Relaxed surfaces of SeSc4C2 (R-3m)

Miller indices refer to the conventional cell with roughly a = 3.5 Å, c = 34.5 Å. A slab's termination, or an adsorbate's site, needn't be the most stable one. Unless it was free, the lattice is the bulk crystal's, which may come from another functional.

A (0001) slab (2 C, 4 Sc and 1 Se atoms, net moment 1.6 μB), relaxed in r2SCAN:
7
Lattice="3.4413 0 0 -1.7207 2.9803 0 0 0 23.4202" pbc="T T F"
Sc 0 0 7.478
C 1.721 0.993 8.585
Sc 0 1.987 9.864
Se 0 0 11.71
Sc 1.721 0.993 13.556
C 0 1.987 14.835
Sc 0 0 15.942
